Relaxed crystal structures

Rb2CO3 (Pnma), relaxed in r2SCAN:
{"group": "Pnma", "cell": {"a": 7.041, "b": 6.018, "c": 10.057}, "sites": [["Rb", "4c", 0.0574, 0.25, 0.2508], ["Rb", "4c", 0.2385, 0.25, 0.5852], ["C", "4c", 0.2262, 0.25, 0.9175], ["O", "4c", 0.3205, 0.25, 0.0278], ["O", "8d", 0.1786, 0.0644, 0.862]]}
